Relaxed structures: Pnma GdScO3(100) on F-43m DyNiSb(110)

2 cells of GdScO3(100) on 3 of DyNiSb(110), with [010] along [1-1-2]; the film is strained by +0.0% and −2.5% in the plane and +1.1% along its normal. The learned potential PET-MAD placed the film on the substrate, for up to three pairs of terminations. DFT then relaxed up to 6 Å on each side of the interface, with the rest of the substrate held and the rest of the film rigid, and the same atoms of each slab alone.

The interface (30 Dy, 28 Gd, 30 Ni, 84 O, 30 Sb and 28 Sc atoms), relaxed in r2SCAN+rVV10:
230
Lattice="4.4503 6.2937 0 -8.9006 6.2937 0 0 0 56" pbc="T T F"
Dy -2.228 3.194 7.511
Dy 2.222 3.194 7.511
Sb -6.675 6.357 7.452
Sb -2.225 6.357 7.452
Sb 2.225 6.357 7.452
Dy -2.228 9.488 7.511
Ni -0.004 1.507 7.704
Ni -4.454 7.801 7.704
Ni -0.003 7.801 7.704
Sb -4.452 3.159 9.743
Sb -0.002 3.159 9.743
Sb -4.452 9.453 9.743
Ni -2.225 4.696 9.761
Ni 2.225 4.696 9.761
Dy -4.45 6.29 9.767
Dy 0 6.29 9.767
Ni -2.225 10.99 9.761
Dy -4.45 12.584 9.767
Ni 0 1.573 11.997
Dy -2.225 3.147 11.997
Dy 2.225 3.147 11.997
Sb -6.675 6.294 11.997
Sb -2.225 6.294 11.997
Sb 2.225 6.294 11.997
Ni -4.45 7.867 11.997
Ni 0 7.867 11.997
Dy -2.225 9.441 11.997
Dy 0 0 14.222
Sb -4.45 3.147 14.222
Sb 0 3.147 14.222
Ni -6.675 4.72 14.222
Ni -2.225 4.72 14.222
Ni 2.225 4.72 14.222
Dy -4.45 6.294 14.222
Dy 0 6.294 14.222
Sb -4.45 9.441 14.222
Ni 0 1.573 16.447
Dy -2.225 3.147 16.447
Dy 2.225 3.147 16.447
Sb -6.675 6.294 16.447
Sb -2.225 6.294 16.447
Sb 2.225 6.294 16.447
Ni -4.45 7.867 16.447
Ni 0 7.867 16.447
Dy -2.225 9.441 16.447
Dy 0 0 18.672
Sb -4.45 3.147 18.672
Sb 0 3.147 18.672
Ni -6.675 4.72 18.672
Ni -2.225 4.72 18.672
Ni 2.225 4.72 18.672
Dy -4.45 6.294 18.672
Dy 0 6.294 18.672
Sb -4.45 9.441 18.672
Ni 0 1.573 20.898
Dy -2.225 3.147 20.898
Dy 2.225 3.147 20.898
Sb -6.675 6.294 20.898
Sb -2.225 6.294 20.898
Sb 2.225 6.294 20.898
Ni -4.45 7.867 20.898
Ni 0 7.867 20.898
Dy -2.225 9.441 20.898
Sb -0.026 3.126 23.12
Ni -6.668 4.724 23.079
Ni -2.209 4.708 23.145
Ni 2.209 4.729 23.115
Dy -4.412 6.269 23.077
Dy 4.417 6.271 23.105
Sb -4.437 9.424 23.091
Sb 0.01 9.42 23.122
Dy 0.002 6.287 23.179
Sb -6.665 6.386 25.184
Ni -4.439 7.848 25.214
Ni -0.011 1.517 25.319
Dy 2.206 3.193 25.29
Dy -2.194 9.515 25.335
Dy -2.247 3.176 25.377
Sb -2.255 6.32 25.447
Ni 0.005 7.843 25.385
Sb 2.258 6.314 25.51
Sb -4.454 9.44 27.254
Sb 0.051 3.017 27.457
Sb -4.482 3.313 27.535
Dy -8.529 6.132 27.595
Dy -4.726 6.449 27.574
Ni -2.301 4.724 27.682
Ni 2.281 4.681 27.748
Dy -0.035 6.316 27.735
Ni -2.27 10.308 28.356
O -1.179 4.995 29.363
O -5.656 7.413 29.465
O 0.729 7.232 29.593
O -3.628 10.64 29.698
O 2.067 4.32 29.92
Gd -1.802 2.273 29.996
Sc 1.6 2.368 30.133
O -8.353 6.893 30.153
O -2.325 7.453 30.192
Sc -2.807 5.472 30.438
Sc -0.647 8.603 30.38
Sc 3.664 5.34 30.483
Gd -6.429 5.596 30.602
Gd -4.057 8.61 30.663
O -3.399 3.508 30.804
Gd 0.366 5.484 30.911
O -0.074 2.955 31.45
O 2.692 6.821 31.568
O -4.443 5.973 31.654
O -1.656 9.909 31.692
O -6.317 8.321 32.042
O -1.718 5.287 32.206
O -0.091 7.629 32.249
O -4.585 10.824 32.214
Gd 0.284 0.912 32.832
Gd -4.094 3.925 32.944
O -3.527 8.258 32.97
O 1.042 5.045 33.065
Sc -0.672 3.909 33.315
Sc -5.121 7.039 33.3
Sc 1.553 7.035 33.335
Sc -2.917 10.169 33.328
O -6.845 5.887 33.418
O -2.295 2.699 33.604
Gd -1.741 7.036 33.654
Gd -6.17 10.068 33.688
O 0.468 2.533 34.387
O 3.247 6.508 34.439
O -4.084 5.682 34.463
O -1.28 9.633 34.472
O -1.256 4.896 35.082
O 0.418 7.238 35.084
O -5.706 8.043 35.082
O -4.032 10.385 35.084
Gd -1.738 2.281 35.812
Gd -6.188 5.428 35.812
O 2.062 4.321 35.883
O -2.388 7.468 35.883
Sc 1.53 2.33 36.198
Sc -2.92 5.477 36.198
Sc 3.753 5.477 36.198
Sc -0.697 8.624 36.198
O -3.456 3.487 36.512
O -7.907 6.634 36.512
Gd 0.347 5.528 36.579
Gd -4.103 8.675 36.579
O -0.136 2.913 37.31
O -4.586 6.06 37.31
O 2.636 6.867 37.307
O -1.815 10.013 37.307
O -1.813 5.293 37.987
O -0.138 7.634 37.985
O -6.263 8.44 37.987
O -4.588 10.781 37.985
Gd 0.344 0.808 38.716
Gd -4.106 3.955 38.716
O 0.994 5.062 38.783
O -3.456 8.209 38.783
Sc -0.697 3.905 39.096
Sc -5.147 7.051 39.096
Sc 1.528 7.054 39.096
Sc -2.922 10.2 39.096
O -2.388 2.749 39.411
O -6.839 5.895 39.411
Gd 2.712 3.854 39.482
Gd -1.738 7.001 39.482
O 0.421 2.518 40.209
O -4.029 5.664 40.209
O 3.192 6.474 40.214
O -1.258 9.621 40.214
O -1.256 4.896 40.884
O 0.418 7.238 40.886
O -5.706 8.043 40.884
O -4.032 10.385 40.886
Gd -1.738 2.281 41.614
Gd -6.188 5.428 41.614
O 2.062 4.321 41.685
O -2.388 7.468 41.685
Sc 1.53 2.33 42
Sc -2.92 5.477 42
Sc 3.753 5.477 42
Sc -0.697 8.624 42
O -3.456 3.487 42.315
O -7.907 6.634 42.315
Gd 0.347 5.528 42.382
Gd -4.103 8.675 42.382
O -0.136 2.913 43.113
O -4.586 6.06 43.113
O 2.636 6.867 43.109
O -1.815 10.013 43.109
O -1.776 5.294 43.735
O -0.147 7.615 43.741
O -6.226 8.44 43.735
O -4.597 10.762 43.741
Gd 0.33 0.817 44.472
Gd -4.121 3.964 44.472
O 0.97 5.089 44.628
O -3.48 8.236 44.628
Sc -0.74 3.912 44.883
Sc -5.19 7.059 44.883
Sc 1.505 7.093 44.882
Sc -2.945 10.24 44.882
O -2.419 2.764 45.244
O -6.869 5.911 45.244
Gd -1.706 6.977 45.258
Gd -6.156 10.124 45.258
O 0.414 2.525 45.916
O -4.036 5.671 45.916
O 3.197 6.471 45.918
O -1.253 9.617 45.918
O -1.337 4.98 46.587
O 0.302 7.298 46.588
O -5.787 8.127 46.587
O -4.148 10.445 46.588
Gd -1.881 2.382 47.517
O 2.215 4.208 47.515
Gd -6.332 5.529 47.517
O -2.235 7.355 47.515
Sc 1.31 2.34 47.679
Sc -3.14 5.487 47.679
Sc 3.674 5.683 47.68
Sc -0.777 8.83 47.68
Gd 0.481 5.431 47.878
Gd -3.969 8.578 47.878
O -3.551 3.563 48.151
O -8.001 6.71 48.151
O -0.181 3.363 48.548
O -4.631 6.51 48.548
O 2.21 6.745 48.549
O -2.24 9.892 48.549

The strained slab of Pnma GdScO3(100) alone (28 Gd, 84 O and 28 Sc atoms), relaxed in r2SCAN+rVV10:
140
Lattice="4.4503 6.2937 0 -8.9006 6.2937 0 0 0 32" pbc="T T F"
O -1.221 4.464 6.491
O 0.827 7.363 6.488
O -5.674 7.611 6.489
O -3.623 10.507 6.49
O 2.164 4.243 6.918
O -2.286 7.389 6.918
Gd -1.867 2.373 7.142
Gd -6.317 5.52 7.142
Sc -2.702 5.473 7.369
Sc -0.619 8.422 7.37
Sc -7.154 8.621 7.37
Sc -5.068 11.567 7.37
O -3.637 3.625 7.487
O -8.088 6.771 7.487
Gd 0.476 5.44 7.581
Gd -3.977 8.582 7.581
O -0.037 2.846 8.482
O -4.487 5.997 8.479
O 2.744 6.78 8.479
O -1.703 9.929 8.481
O -1.8 5.249 9.138
O -0.107 7.636 9.134
O -6.246 8.399 9.135
O -4.556 10.787 9.137
Gd 0.328 0.82 9.803
Gd -4.12 3.97 9.803
O 1.012 5.055 9.867
O -3.437 8.203 9.867
Sc -0.642 3.885 10.201
Sc -5.093 7.033 10.201
Sc 1.565 7.005 10.202
Sc -2.884 10.152 10.201
O -2.331 2.698 10.422
O -6.78 5.847 10.422
Gd -1.71 6.981 10.615
Gd -6.159 10.129 10.615
O 0.416 2.52 11.347
O -4.033 5.669 11.346
O 3.208 6.459 11.344
O -1.241 9.607 11.345
O -1.244 4.887 11.987
O 0.43 7.229 11.989
O -5.694 8.034 11.987
O -4.02 10.376 11.989
Gd -1.726 2.273 12.717
Gd -6.176 5.419 12.717
O 2.074 4.312 12.788
O -2.376 7.459 12.788
Sc 1.542 2.321 13.103
Sc -2.908 5.468 13.103
Sc 3.765 5.468 13.103
Sc -0.685 8.615 13.103
O -3.444 3.478 13.417
O -7.895 6.625 13.417
Gd 0.359 5.519 13.485
Gd -4.091 8.666 13.485
O -0.124 2.904 14.216
O -4.574 6.051 14.216
O 2.648 6.858 14.212
O -1.803 10.004 14.212
O -1.801 5.284 14.893
O -0.126 7.625 14.89
O -6.251 8.431 14.893
O -4.576 10.772 14.89
Gd 0.356 0.799 15.621
Gd -4.094 3.946 15.621
O 1.006 5.054 15.688
O -3.444 8.2 15.688
Sc -0.685 3.896 16.002
Sc -5.135 7.043 16.002
Sc 1.54 7.045 16.001
Sc -2.91 10.191 16.001
O -2.376 2.74 16.317
O -6.827 5.886 16.317
Gd -1.726 6.992 16.387
Gd -6.177 10.139 16.387
O 0.433 2.509 17.114
O -4.017 5.655 17.114
O 3.204 6.465 17.119
O -1.246 9.612 17.119
O -1.244 4.887 17.79
O 0.43 7.229 17.791
O -5.694 8.034 17.79
O -4.02 10.376 17.791
Gd -1.726 2.273 18.52
Gd -6.176 5.419 18.52
O 2.074 4.312 18.591
O -2.376 7.459 18.591
Sc 1.542 2.321 18.906
Sc -2.908 5.468 18.906
Sc 3.765 5.468 18.905
Sc -0.685 8.615 18.905
O -3.444 3.478 19.22
O -7.895 6.625 19.22
Gd 0.359 5.519 19.287
Gd -4.091 8.666 19.287
O -0.124 2.904 20.018
O -4.574 6.051 20.018
O 2.648 6.858 20.014
O -1.803 10.004 20.014
O -1.764 5.285 20.641
O -0.135 7.606 20.646
O -6.214 8.431 20.641
O -4.585 10.753 20.646
Gd 0.342 0.808 21.377
Gd -4.109 3.955 21.377
O 0.982 5.08 21.534
O -3.468 8.227 21.534
Sc -0.728 3.903 21.788
Sc -5.178 7.05 21.788
Sc 1.517 7.084 21.788
Sc -2.933 10.231 21.788
O -2.407 2.756 22.15
O -6.857 5.902 22.15
Gd -1.694 6.968 22.163
Gd -6.144 10.115 22.163
O 0.426 2.516 22.821
O -4.024 5.662 22.821
O 3.209 6.462 22.824
O -1.241 9.608 22.824
O -1.325 4.971 23.492
O 0.314 7.289 23.494
O -5.775 8.118 23.492
O -4.136 10.436 23.494
Gd -1.869 2.373 24.423
O 2.227 4.199 24.421
Gd -6.32 5.52 24.423
O -2.223 7.346 24.421
Sc 1.322 2.331 24.585
Sc -3.128 5.478 24.585
Sc 3.686 5.674 24.585
Sc -0.765 8.821 24.585
Gd 0.493 5.422 24.783
Gd -3.957 8.569 24.783
O -3.539 3.555 25.056
O -7.989 6.702 25.056
O -0.169 3.354 25.454
O -4.619 6.501 25.454
O 2.222 6.736 25.454
O -2.228 9.883 25.454
